Relaxed structures: amorphous SiO2/HfO2 with an oxide layer of 75% Ho and 25% Mo

Each slab has the added oxide between SiO2 below and HfO2 above. Learned potentials melted, quenched and relaxed it. DFT then relaxed only its middle, for up to 12 steps.

A slab (Hf24Ho6Mo2O111Si24), relaxed in r2SCAN:
167
Lattice="10.5 0 0 0 10.5 0 0 0 29" pbc="T T F"
O 6.755 5.609 5.043
O 3.919 6.022 5.033
O 10.026 8.776 5.049
O 9.316 6.219 5.05
O 8.464 3.611 5.217
O 1.366 6.71 5.215
O 8.96 0.891 5.432
Si 8.218 5.173 5.616
Si 10.4 7.28 5.617
O 2.693 2.35 5.73
Si 5.292 5.45 5.716
O 5.055 3.831 5.784
O 0.951 0.298 5.897
Si 9.948 10.167 5.899
Si 8.991 2.382 6.136
Si 2.692 6.386 6.067
O 4.995 1.237 6.424
Si 4.161 2.634 6.402
O 0.071 2.704 6.409
Si 1.38 1.749 6.495
O 3.12 7.67 6.961
O 5.299 9.043 7.035
O 5.401 6.365 7.083
O 2.547 5.173 7.16
O 8.339 5.241 7.235
O 10.437 7.407 7.248
O 9.418 9.768 7.398
O 8.08 2.36 7.49
Si 5.199 0.071 7.55
Si 4.609 7.704 7.618
O 3.86 3.095 7.924
O 1.715 1.569 8.059
Si 9.597 8.398 8.248
O 6.625 0.3 8.258
O 3.906 0.121 8.529
Si 3.162 4.442 8.488
O 8.208 7.57 8.517
Si 7.567 1.505 8.729
Si 8.342 5.941 8.676
Si 2.619 0.83 9.196
O 4.781 7.733 9.212
O 9.81 5.554 9.301
O 1.783 4.389 9.427
O 4.22 5.209 9.413
O 8.772 0.866 9.575
O 7.179 5.359 9.621
O 6.726 2.5 9.68
O 10.242 8.606 9.724
O 1.86 10.037 9.812
Si 0.423 4.8 10.233
Si 4.414 6.572 10.269
O 2.851 1.795 10.457
Si 0.666 9.542 10.708
O 3.038 7.088 10.904
Si 8.675 0.373 11.124
O 10.281 3.713 11.199
Si 6.9 5.389 11.221
Si 6.543 2.372 11.279
O 8.017 9.448 11.346
O 0.707 6.006 11.431
O 5.552 6.297 11.386
O 10.286 0.164 11.47
O 5.134 1.67 11.557
O 7.811 1.54 11.894
Si 3.577 2.019 11.905
O 6.582 3.907 11.856
O 1.035 8.483 11.921
O 8.213 5.956 11.959
Si 1.868 7.039 11.993
Ho 9.089 7.893 12.284
O 3.335 3.483 12.466
O 3.052 0.896 13.028
Ho 9.882 4.69 13.08
O 2.39 6.63 13.418
O 7.234 8.07 13.538
O 5.686 2.12 13.984
O 8.223 3.724 14.118
Ho 3.196 4.793 14.137
O 9.887 6.802 14.104
O 8.996 10.076 14.087
O 0.933 4.208 14.522
O 5.474 4.933 14.457
Si 2.53 0.974 14.559
Mo 6.531 3.534 14.576
O 0.942 1.237 14.691
Mo 7.498 9.297 14.726
O 5.924 10.046 14.951
O 3.077 2.365 15.318
O 3.116 10.371 15.626
Hf 10.058 0.401 15.917
Ho 4.993 1.191 15.996
Hf 9.89 7.197 16.02
Hf 1.191 3.149 16.096
O 8.038 8.207 16.107
O 0.315 9.052 16.124
O 6.457 2.884 16.254
O 2.9 4.806 16.295
O 8.105 0.175 16.442
O 9.798 2.37 16.453
O 8.886 5.693 16.764
Ho 2.174 9.222 17.473
O 0.915 0.636 17.612
O 0.91 7.074 17.633
O 6.045 0.45 17.805
O 1.037 4.166 17.836
O 3.499 7.496 17.848
Ho 7.864 2.105 17.89
Hf 2.538 5.718 17.97
O 6.324 7.542 17.961
Hf 7.51 9.356 18.063
O 6.953 4.167 18.268
Hf 7.752 6.014 18.378
O 8.892 7.908 18.549
O 4.284 2.38 18.808
O 8.774 0.119 18.928
O 4.096 5.479 19.227
O 3.852 9.578 19.195
O 9.402 2.518 19.294
Hf 4.931 7.612 19.356
Hf 5.035 0.649 19.542
Hf 0.096 0.749 19.459
Hf 5.416 3.939 19.511
Hf 0.045 7.367 19.512
Hf 0.115 3.993 19.576
O 9.326 5.619 19.603
O 0.94 9.248 19.724
O 1.404 5.823 19.947
O 6.405 9.307 19.891
O 6.543 2.196 20.02
O 6.447 5.935 20.044
O 1.314 2.319 20.05
O 0.082 0.555 21.625
O 5.332 0.55 21.627
O 0.085 4.056 21.626
O 5.335 4.051 21.628
O 0.089 7.548 21.628
O 5.337 7.556 21.63
O 2.607 0.55 21.821
O 7.856 0.551 21.824
O 2.61 4.051 21.823
O 7.86 4.052 21.822
O 2.615 7.55 21.821
O 7.862 7.549 21.823
Hf 1.493 2.301 22.108
Hf 6.742 2.301 22.111
Hf 1.495 5.801 22.112
Hf 6.746 5.8 22.112
Hf 1.495 9.299 22.108
Hf 6.743 9.299 22.112
Hf 4.078 0.549 23.21
Hf 9.327 0.551 23.209
Hf 4.078 4.048 23.211
Hf 9.33 4.051 23.211
Hf 4.081 7.549 23.213
Hf 9.332 7.55 23.212
O 0.12 2.303 23.577
O 2.929 2.298 23.637
O 5.369 2.3 23.58
O 8.179 2.302 23.638
O 0.123 5.8 23.583
O 2.931 5.801 23.641
O 5.372 5.798 23.581
O 8.182 5.8 23.64
O 0.122 9.303 23.576
O 2.93 9.298 23.637
O 5.372 9.301 23.585
O 8.181 9.299 23.638

A slab (Hf24Ho6Mo2O111Si24), relaxed in r2SCAN:
167
Lattice="10.5 0 0 0 10.5 0 0 0 30" pbc="T T F"
O 10.09 9.16 5.435
O 9.346 1.275 5.519
O 10.116 6.56 5.504
O 9.196 4.045 5.65
O 2.081 8.043 5.744
Si 0.441 7.893 6.016
O 7.469 5.895 6.185
Si 9.2 10.285 6.211
Si 9.087 5.543 6.296
O 4.703 9.292 6.335
O 7.614 9.796 6.307
Si 9.341 2.633 6.44
O 5.853 1.203 6.501
O 4.55 5.86 6.491
Si 3.198 8.731 6.816
Si 6.062 10.117 6.846
O 5.995 3.833 6.962
Si 6.083 5.442 6.958
O 0.166 2.857 7.342
Si 6.465 2.39 7.444
O 8.076 2.392 7.419
O 2.293 9.936 7.411
O 10.027 10.475 7.616
Si 3.392 6.002 7.693
O 0.282 7.858 7.658
O 1.754 5.787 7.759
O 9.614 5.577 7.872
O 3.493 7.612 7.969
Si 1.002 10.329 8.31
O 6.267 6.156 8.401
Si 0.398 6.431 8.468
O 6.15 9.936 8.463
O 3.85 4.76 8.662
O 1.461 1.271 8.892
Si 0.568 2.601 8.884
O 6.029 2.026 8.962
O 1.47 3.808 9.459
Si 6.078 0.512 9.673
O 0.799 9.506 9.663
O 9.718 2.669 9.756
Si 3.011 3.996 9.858
Si 6.847 5.837 9.877
O 7.66 4.425 9.959
O 0.443 6.688 10.06
O 3.559 2.553 10.308
O 4.649 0.236 10.403
O 7.748 7.053 10.442
O 7.33 0.206 10.672
Si 8.75 3.508 10.75
O 5.561 5.861 10.85
Si 3.592 1.179 11.172
O 3.121 4.948 11.172
Si 0.874 10.04 11.184
O 2.106 0.573 11.444
O 9.938 0.231 11.597
Si 0.443 7.266 11.614
O 8.107 2.363 11.675
Si 8.359 0.759 11.834
O 9.615 4.416 11.773
Si 4.563 5.201 11.89
O 1.307 8.631 11.886
Si 7.989 7.322 12.038
O 9.506 7.888 12.092
O 5.211 3.814 12.411
O 0.777 6.108 12.649
O 4.2 1.424 12.654
O 7.845 5.965 12.945
O 7.122 8.379 12.863
O 4.243 6.133 13.156
O 8.048 0.493 13.387
Si 4.468 2.803 13.45
Mo 9.584 4.801 13.643
O 3.06 3.405 13.957
Ho 2.308 5.535 14.062
O 0.546 3.882 14.196
Ho 6.054 6.975 14.207
O 8.396 3.787 14.415
O 2.079 7.824 14.514
Ho 8.983 9.297 14.599
O 5.371 2.614 14.762
O 9.728 6.11 14.87
O 4.779 8.616 14.937
Ho 1.594 1.969 15.142
O 10.354 0.585 15.192
Ho 7.403 1.856 15.194
O 2.724 0.083 15.275
Mo 3.116 8.867 15.457
O 7.541 7.721 15.645
O 6.216 5.376 15.729
O 3.286 5.557 15.995
O 7.655 10.381 15.993
Hf 4.888 3.979 16.457
Ho 8.188 5.804 16.514
O 9.774 8.896 16.694
O 8.744 2.214 16.825
O 3.181 2.815 16.866
O 3.005 8.231 17.112
Hf 9.918 0.564 17.213
O 0.851 2.132 17.152
O 6.373 2.937 17.17
Hf 7.308 8.889 17.287
Hf 2.904 6.261 17.819
Si 2.029 2.859 18.04
O 5.536 9.012 18.123
O 4.553 4.945 18.225
O 8.282 7.298 18.268
O 1.708 4.449 18.379
O 0.869 10.03 18.407
Hf 7.91 2.862 18.539
O 8.334 4.816 18.468
O 1.099 6.892 18.525
O 8.53 9.887 18.54
Hf 10.138 8.344 18.765
O 9.484 1.643 19.232
O 2.211 1.962 19.373
O 3.75 7.034 19.545
O 6.891 1.707 19.741
Hf 4.972 8.669 19.945
Hf 1.503 0.281 20.145
Hf 8.094 5.988 20.131
Hf 4.846 5.369 20.199
Hf 1 5.488 20.194
O 6.241 6.959 20.163
Hf 8.194 0.398 20.267
O 9.894 6.958 20.318
O 3.099 9.645 20.538
O 9.998 4.393 20.643
O 6.643 4.454 20.587
O 10.159 9.712 20.615
O 2.966 4.683 20.696
O 6.621 9.571 20.69
O 1.296 0.413 22.301
O 4.808 0.408 22.306
O 8.308 0.412 22.303
O 1.291 5.661 22.298
O 4.807 5.657 22.3
O 8.295 5.663 22.301
O 1.296 3.137 22.492
O 4.799 3.131 22.49
O 8.297 3.136 22.494
O 1.302 8.387 22.488
O 4.804 8.384 22.493
O 8.303 8.386 22.498
Hf 3.048 4.251 22.779
Hf 6.548 4.254 22.784
Hf 10.046 4.255 22.782
Hf 3.053 9.503 22.785
Hf 6.555 9.503 22.787
Hf 10.052 9.507 22.785
Hf 1.297 1.67 23.883
Hf 4.8 1.67 23.885
Hf 8.3 1.67 23.884
Hf 1.299 6.921 23.878
Hf 4.802 6.917 23.882
Hf 8.301 6.918 23.886
O 3.049 5.628 24.244
O 3.05 0.378 24.252
O 6.556 0.379 24.256
O 10.053 0.379 24.259
O 3.049 2.819 24.31
O 6.546 2.821 24.313
O 10.047 2.821 24.311
O 6.55 5.628 24.258
O 10.046 5.629 24.254
O 3.05 8.068 24.31
O 6.55 8.069 24.315
O 10.055 8.07 24.311

A slab (Hf24Ho6Mo2O111Si24), relaxed in r2SCAN:
167
Lattice="10.5 0 0 0 10.5 0 0 0 30" pbc="T T F"
O 8.869 8.301 5.46
O 10.175 5.834 5.581
O 0.759 0.532 5.717
O 6.502 7.397 5.707
O 6.655 10.052 5.71
O 6.299 2.237 5.846
O 0.396 3.266 5.763
O 8.28 4 5.862
O 0.887 8.255 6.022
Si 10.03 7.358 6.148
Si 7.415 8.677 6.104
Si 9.808 4.388 6.256
O 5.803 4.938 6.259
Si 6.811 3.659 6.453
Si 0.844 1.93 6.568
Si 6.358 0.833 6.691
Si 0.954 9.727 6.703
Si 6.037 6.415 6.902
O 2.39 1.992 7.131
O 4.859 0.7 7.407
O 2.43 9.941 7.371
O 4.779 7.23 7.544
O 7.738 0.859 7.59
O 9.678 7.114 7.711
O 7.6 8.695 7.747
O 10.159 9.803 7.725
Si 3.263 0.778 7.842
O 10.222 1.77 7.768
O 9.866 4.404 7.87
O 6.827 3.411 8.05
O 7.197 6.24 8.061
Si 9.21 0.554 8.237
Si 8.287 7.394 8.479
O 2.878 5.903 8.612
O 4.265 3.652 8.868
Si 3.914 7.117 8.887
Si 5.81 3.158 9.25
O 3.261 0.998 9.45
Si 10.156 4.194 9.411
O 3.223 8.447 9.469
Si 3.692 4.974 9.708
O 9.005 0.146 9.785
O 6.12 1.653 9.802
O 1.005 3.345 9.763
O 8.899 3.356 10.044
O 4.788 6.225 9.959
O 8.431 7.373 10.096
O 10.243 5.584 10.216
O 0.78 9.274 10.426
O 6.308 4.129 10.46
Si 2.274 8.767 10.776
Si 3.411 0.986 11.044
Si 10.072 10.277 10.983
Si 7.756 3.728 11.103
O 0.269 1.215 11.157
Si 0.992 2.599 11.21
O 3.038 4.861 11.194
Si 9.225 6.402 11.184
Si 6.338 1.258 11.405
O 2.253 7.428 11.648
O 3.052 9.997 11.561
O 2.477 2.153 11.731
O 4.732 1.564 11.816
O 8.14 5.179 11.79
O 6.592 10.306 11.918
O 7.377 2.42 11.992
O 0.327 3.612 12.261
Si 2.955 6.121 12.319
O 9.852 7.068 12.444
O 9.465 9.84 12.36
O 4.361 6.546 12.93
Ho 6.33 5.747 13.195
O 1.872 5.556 13.41
Si 0.819 4.301 13.629
O 7.251 7.601 13.567
Ho 5.995 9.339 13.808
Ho 3.683 2.227 13.901
O 5.226 3.852 13.873
Ho 9.188 8.506 13.919
O 4.884 0.543 14.419
O 1.732 3.304 14.53
O 10.102 4.824 14.519
O 2.513 0.864 15.212
O 7.006 5.124 15.199
O 7.581 9.875 15.29
O 10.143 0.891 15.595
Mo 5.386 4.121 15.783
O 4.012 5.2 15.829
O 5.007 8.772 15.826
O 7.984 2.702 15.854
O 10.433 8.669 15.934
O 4.825 2.437 16.05
Hf 8.809 4.436 16.073
Hf 4.125 0.107 16.235
Ho 1.771 4.96 16.234
Hf 8.434 0.817 16.476
Hf 1.21 1.653 16.54
O 10.391 6.178 16.787
O 8.093 7.296 16.817
O 0.126 3.544 16.874
O 2.621 3.148 17.075
Hf 6.567 8.71 17.217
Mo 9.792 7.79 17.306
O 5.943 4.44 17.516
O 5.519 10.408 17.691
O 2.481 0.433 17.773
O 8.529 9.622 17.897
O 8.591 4.472 18.094
O 10.412 1.361 18.313
O 7.48 1.548 18.271
O 2.205 5.397 18.288
O 5.948 7.62 18.685
O 0.339 7.78 18.824
Hf 3.266 3.61 18.887
Hf 7.011 3.507 18.996
Hf 10.249 3.532 18.97
O 5.014 2.683 19.262
O 1.738 2.649 19.648
Hf 1.643 0.619 19.706
Ho 5.245 0.59 19.742
Hf 8.733 0.625 19.723
Hf 1.69 6.51 19.896
O 8.784 2.702 19.979
Hf 5.063 6.496 20.047
O 3.37 7.525 19.956
O 0.252 4.984 20.256
O 3.568 5.015 20.35
O 6.577 4.962 20.287
O 7.081 10.245 20.396
O 10.477 10.242 20.368
O 3.341 10.374 20.364
O 1.706 1.018 22.032
O 5.21 1.013 22.032
O 8.714 1.017 22.036
O 1.71 6.269 22.044
O 5.212 6.264 22.041
O 8.717 6.266 22.04
O 1.713 3.741 22.24
O 5.209 3.737 22.23
O 8.714 3.74 22.235
O 1.714 8.989 22.232
O 5.215 8.986 22.226
O 8.718 8.989 22.23
Hf 3.462 4.855 22.528
Hf 6.962 4.855 22.521
Hf 10.464 4.858 22.529
Hf 3.464 10.104 22.512
Hf 6.966 10.104 22.515
Hf 10.465 10.108 22.518
Hf 1.711 2.266 23.622
Hf 5.21 2.266 23.617
Hf 8.712 2.269 23.622
Hf 1.714 7.522 23.627
Hf 5.215 7.52 23.622
Hf 8.716 7.52 23.623
O 3.46 0.973 23.983
O 6.961 0.973 23.988
O 10.462 0.976 23.993
O 6.958 3.415 24.045
O 3.464 6.227 23.998
O 6.967 6.224 23.993
O 10.463 6.228 24.002
O 3.467 8.669 24.046
O 6.965 8.667 24.044
O 3.464 3.415 24.055
O 10.461 3.417 24.055
O 10.465 8.671 24.05

A slab (Hf24Ho6Mo2O111Si24), relaxed in r2SCAN:
167
Lattice="10.5 0 0 0 10.5 0 0 0 29" pbc="T T F"
O 4.819 0.511 5.004
O 2.461 5.691 5.167
O 5.513 8.206 5.155
O 10.147 10.12 5.244
O 2.208 0.648 5.332
O 5.112 5.533 5.344
O 7.657 6.452 5.309
O 1.726 8.403 5.27
O 7.354 10.024 5.271
O 3.628 3.132 5.358
O 10.402 6.494 5.537
Si 5.764 9.775 5.599
Si 3.611 1.467 5.68
Si 6.106 6.777 5.747
Si 3.704 4.766 5.77
Si 1.471 6.856 5.805
Si 1.202 9.896 5.75
Si 8.765 9.824 6.088
Si 8.962 6.721 6.279
O 8.879 8.307 6.684
O 5.441 9.821 7.206
O 8.666 0.412 7.278
O 3.866 1.414 7.281
O 8.414 3.063 7.426
O 3.632 4.993 7.391
O 1.766 6.825 7.414
O 6.324 6.992 7.353
O 1.096 9.805 7.354
O 8.94 5.704 7.559
Si 5.03 0.634 8.097
O 6.371 1.542 8.148
Si 7.987 1.631 8.075
Si 3.048 6.274 8.235
Si 8.961 4.293 8.355
O 4.09 7.516 8.434
O 0.04 3.918 8.716
Si 1.981 10.391 8.73
Si 5.658 7.262 8.842
O 1.169 1.322 8.909
O 3.672 10.478 9.023
Si 0.829 2.755 9.57
O 8.236 1.665 9.656
O 2.538 5.851 9.677
O 5.778 5.907 9.749
O 6.226 8.544 9.713
O 8.383 4.279 9.892
O 1.512 9.378 9.922
O 2.305 3.268 10.018
O 10.238 6.141 10.31
O 5.936 3.3 10.428
O 6.105 0.621 10.595
Si 6.92 2.024 10.648
Si 2.671 4.65 10.711
O 10.403 2.68 10.912
Si 5.714 4.855 11.034
Si 6.503 9.559 10.98
Si 9.008 3.445 11.195
O 8.078 9.55 11.362
O 4.094 4.741 11.455
Si 1.536 9.163 11.523
O 7.871 2.506 11.886
Mo 0.03 6.297 11.947
O 1.679 5.016 11.956
O 1.456 7.549 11.965
O 2.935 9.637 12.139
O 0.153 9.775 12.127
O 9.336 4.642 12.284
O 6.461 5.314 12.342
O 5.614 9.329 12.277
O 9.361 7.577 12.419
Si 9.157 9.257 12.55
O 4.228 7.37 12.84
Si 4.196 9.015 13.005
Hf 2.984 6.01 13.371
O 0.242 5.576 13.942
Si 9.524 4.437 14.001
O 8.696 9.557 14.009
O 9.637 2.904 14.314
O 4.258 4.944 14.406
O 4.103 9.475 14.507
Ho 6.292 5.893 14.58
O 8.246 5.053 14.755
O 2.418 7.048 14.854
O 3.813 2.309 15.148
Mo 4.072 3.733 16.012
Ho 0.781 6.244 16.063
O 5.901 7.548 16.054
Ho 8.446 2.987 16.202
O 5.947 4.356 16.188
Ho 3.823 8.217 16.186
Ho 8.561 9.531 16.163
O 7.637 0.982 16.304
O 2.543 4.519 16.433
O 10.225 4.413 16.534
O 10.272 8.061 16.463
O 4.508 2.996 17.733
O 2.27 7.096 17.688
O 4.653 9.46 17.846
Ho 6.046 0.869 17.924
O 4.7 6.202 18.046
O 7.279 9.413 18.001
O 9.816 9.983 18.049
O 9.742 2.412 18.051
O 7.148 2.906 18.127
O 1.821 2.557 18.234
O 7.358 6.164 18.218
O 1.909 9.863 18.16
Hf 0.469 4.14 18.355
O 10.453 6.18 18.428
Hf 5.995 7.824 18.392
Hf 0.594 8.198 18.37
Hf 5.953 4.569 18.469
Hf 0.618 0.943 18.693
O 4.4 1.023 19.51
Hf 3.222 6.322 19.521
Hf 3.317 2.738 19.614
Hf 3.385 9.732 19.591
Hf 8.424 2.619 19.703
Hf 8.733 6.196 19.697
Hf 8.479 9.73 19.688
O 9.627 4.29 19.843
O 4.449 4.446 19.842
O 9.664 8.068 19.837
O 1.925 4.595 19.891
O 4.481 7.962 19.852
O 7.143 0.9 19.95
O 9.705 0.947 20.131
O 1.92 7.982 20.09
O 7.173 7.968 20.117
O 1.963 0.944 20.19
O 7.163 4.457 20.151
O 3.064 2.715 21.751
O 8.317 2.715 21.769
O 3.06 6.213 21.75
O 8.312 6.219 21.768
O 3.066 9.728 21.752
O 8.321 9.725 21.769
O 0.535 2.715 21.955
O 5.791 2.717 21.961
O 0.532 6.214 21.951
O 5.786 6.219 21.955
O 0.537 9.717 21.956
O 5.792 9.72 21.96
Hf 1.652 0.967 22.237
Hf 1.648 4.465 22.234
Hf 1.647 7.966 22.233
Hf 6.906 0.968 22.254
Hf 6.902 4.468 22.251
Hf 6.901 7.968 22.252
Hf 4.311 2.716 23.341
Hf 4.31 6.216 23.339
Hf 4.314 9.72 23.34
Hf 9.569 2.713 23.351
Hf 9.566 6.213 23.351
Hf 9.571 9.715 23.352
O 3.021 0.972 23.712
O 8.275 0.967 23.73
O 3.017 4.468 23.708
O 8.271 4.466 23.725
O 3.018 7.969 23.702
O 8.271 7.968 23.725
O 0.218 0.964 23.772
O 5.461 0.967 23.774
O 0.214 4.464 23.769
O 5.457 4.47 23.769
O 0.214 7.961 23.767
O 5.456 7.967 23.77

A slab (Hf24Ho6Mo2O111Si24), relaxed in r2SCAN:
167
Lattice="10.5 0 0 0 10.5 0 0 0 30" pbc="T T F"
O 3.032 5.545 5.475
O 1.016 7.548 5.509
O 3.666 2.724 5.551
O 10.329 9.98 5.7
O 8.821 7.913 5.776
O 4.324 0.111 5.936
O 6.169 8.656 5.9
O 1.853 0.997 6.082
O 6.963 6.157 6.139
O 3.54 8.05 6.137
O 9.912 2.078 6.196
Si 3.625 4.202 6.241
Si 2.386 6.914 6.157
Si 10.304 8.427 6.178
Si 3.38 1.358 6.403
Si 7.364 7.682 6.443
Si 0.332 0.782 6.518
Si 4.714 9.126 6.481
O 7.902 3.769 6.628
O 5.187 4.408 6.608
O 10.488 4.592 6.92
Si 6.7 4.818 6.985
Si 9.413 3.357 7.063
O 2.556 3.998 7.464
O 1.871 6.428 7.64
O 10.494 8.426 7.808
Si 1.29 4.928 7.876
O 3.558 1.579 8.01
O 7.48 7.823 8.043
O 0.295 0.471 8.122
O 4.841 9.188 8.082
O 9.469 2.91 8.624
O 6.757 5.049 8.597
Si 10.331 9.633 8.897
O 4.723 3.605 9.224
Si 4.136 2.088 9.413
O 0.945 4.556 9.397
O 8.789 9.675 9.352
Si 7.725 8.455 9.523
Si 5.02 9.748 9.58
O 5.155 0.856 9.777
Si 10.312 3.477 9.877
Si 5.958 4.43 9.912
O 6.361 9.068 10.149
O 0.88 9.418 10.082
O 3.717 9.169 10.379
O 0.471 2.203 10.598
O 3.071 2.198 10.6
O 8.257 7.387 10.595
O 6.988 3.562 10.84
O 9.449 4.382 10.864
O 5.275 5.428 11.011
Si 1.781 2.064 11.55
Si 0.773 9.784 11.639
O 3.322 6.836 11.723
Si 8.17 4.141 11.827
Si 3.344 8.459 11.755
O 1.759 0.515 12.115
O 9.794 9.999 12.079
Si 8.457 7.032 12.19
O 1.767 8.614 12.307
O 7.734 5.586 12.396
Si 4.52 5.863 12.39
O 10.023 6.951 12.52
O 1.717 3.054 12.766
O 4.197 9.097 12.946
O 8.671 3.246 13.044
Ho 1.356 6.114 12.996
O 7.744 8.089 13.198
O 3.632 4.894 13.31
O 5.39 6.864 13.333
Ho 8.826 9.924 13.919
O 6.541 10.091 13.905
Mo 5.81 8.533 14.203
Ho 2.545 9.911 14.311
O 0.596 4.752 14.397
O 3.581 1.353 14.58
Ho 2.611 3.335 14.697
O 0.393 10.011 14.738
Hf 9.654 3.44 14.77
O 2.112 7.303 14.844
O 8.632 1.501 14.948
O 4.501 9.264 15.443
O 0.702 2.398 15.704
O 6.537 7.883 15.671
O 8.556 4.531 16.015
Si 7.969 0.92 16.336
O 8.697 9.924 16.288
O 2.302 0.074 16.448
Hf 0.388 0.501 16.446
Hf 4.325 0.76 16.373
O 6.376 1.038 16.481
O 2.317 4.859 16.53
Mo 2.107 6.63 16.518
O 5.956 4.308 16.862
O 3.78 2.564 17.125
Si 7.416 4.924 17.068
O 0.606 7.046 17.354
O 3.495 7.251 17.401
O 8.862 1.731 17.454
O 7.493 6.436 17.723
Ho 5.602 8.226 17.72
Ho 9.162 8.291 18.076
O 4.434 10.088 18.129
O 0.164 9.842 18.164
Hf 2.332 3.393 18.506
O 7.725 4.11 18.538
O 0.47 4.425 18.498
O 7.335 9.306 18.505
Hf 5.413 3.267 18.587
O 3.908 4.722 18.596
O 0.888 1.884 18.791
Hf 9.517 2.993 18.934
O 6.233 1.592 19.371
O 3.692 2.241 19.575
O 5.674 6.9 19.635
O 9.24 6.786 19.738
Hf 0.391 0.211 19.941
Hf 4.105 0.334 19.94
Hf 7.458 5.737 19.917
O 2.157 6.898 19.945
Hf 7.477 0.153 19.98
Hf 0.517 5.775 20.026
Hf 3.901 5.974 20.079
O 9.175 1.5 20.16
O 5.808 4.38 20.373
O 9.282 9.493 20.43
O 2.279 10.021 20.388
O 2.165 4.34 20.451
O 9.257 4.341 20.508
O 5.722 9.724 20.555
O 0.492 0.305 22.108
O 3.999 0.307 22.102
O 7.502 0.301 22.111
O 0.488 5.553 22.108
O 3.997 5.552 22.104
O 7.494 5.552 22.108
O 0.492 3.028 22.296
O 3.995 3.031 22.297
O 7.493 3.024 22.297
O 0.496 8.28 22.299
O 4 8.282 22.287
O 7.502 8.277 22.299
Hf 2.243 4.149 22.589
Hf 5.746 4.149 22.591
Hf 9.242 4.147 22.589
Hf 2.249 9.4 22.585
Hf 5.753 9.4 22.586
Hf 9.249 9.4 22.597
Hf 0.495 1.564 23.688
Hf 3.997 1.565 23.686
Hf 7.495 1.563 23.692
Hf 0.493 6.814 23.688
Hf 3.996 6.817 23.681
Hf 7.495 6.812 23.689
O 2.251 0.276 24.053
O 5.747 0.276 24.055
O 9.25 0.275 24.068
O 2.244 2.717 24.116
O 5.744 2.717 24.121
O 9.243 2.715 24.117
O 2.244 5.528 24.054
O 5.747 5.526 24.06
O 9.243 5.523 24.06
O 2.25 7.967 24.11
O 5.744 7.968 24.111
O 9.246 7.965 24.124
